Computed properties of Sr4As2ClBr (P-1)

Sr4As2ClBr was built from Sr4P2ClBr (P2/m; itself a constructed crystal) by replacing P by As, then rearranging the Cl and Br atoms into a pattern of space group P-1.

HSE06: hybrid DFT (VASP), gave the structure
r2SCAN: meta-GGA DFT (VASP), relaxed for itself

Computing times, on virtual CPUs of a shared Intel Xeon server
Method | k-points | One run
HSE06 (VASP) | 2×2×1 | 7.3 min on 16 CPUs
r2SCAN (VASP) | 3×3×2 | 4.3 min on 12 CPUs
CAM-B3LYP (VASP) | 2×2×1 | 5.4 min on 16 CPUs
One run is the wall time to compute the 24-atom cell from scratch, at fixed geometry with those k-points, plus any analysis of its bands, orbitals and charges, which differs between methods. Semilocal runs correct the energies, forces and stresses of HSE06 (VASP) for a coarse k-mesh, and a single run's time leaves them out.

The formation energy's elemental references include the Br2 molecule. The HSE06 k-mesh is coarse, which can put its gap about 0.1 eV off.

data_Sr4As2ClBr
_symmetry_space_group_name_H-M 'P-1'
_symmetry_Int_Tables_number 2
_cell_length_a 8.991
_cell_length_b 8.992
_cell_length_c 11.927
_cell_angle_alpha 79.77
_cell_angle_beta 68.33
_cell_angle_gamma 60.6
loop_
_atom_site_label
_atom_site_fract_x
_atom_site_fract_y
_atom_site_fract_z
As1 0.0011 0.3332 0.165
As2 0 0 0.5
As3 0.5 0.5 0.5
As4 0.5012 0.1664 0.8317
Cl1 0.4991 0.3345 0.1664
Br1 0.5 0 0.5
Br2 0.0007 0.8327 0.1665
Cl2 0 0.5 0.5
Sr1 0.2654 0.0132 0.0062
Sr2 0.2612 0.6799 0.3419
Sr3 0.2595 0.3513 0.6738
Sr4 0.7615 0.1837 0.3396
Sr5 0.7571 0.517 0.0087
Sr6 0.2367 0.1545 0.3256

Property | Method and value
Band gap (eV) | HSE06 gives 2.08, r2SCAN gives 1.71
Formation energy (eV/atom) | HSE06 gives −1.797, r2SCAN gives −1.926
Volume per atom (Å³) | HSE06 gives 32.53, r2SCAN gives 32.32

In HSE06 the gap is direct in this ordered cell; the valence edge is mainly As p and Sr d. CAM-B3LYP typically makes a semiconductor's gap 2.5 eV too wide. The hybrid CAM-B3LYP in the program VASP disagrees on the band gap, giving 4.58 eV.

At 0 K, the machine-learned potential MACE-MPA-0 finds no imaginary vibration at the zone centre.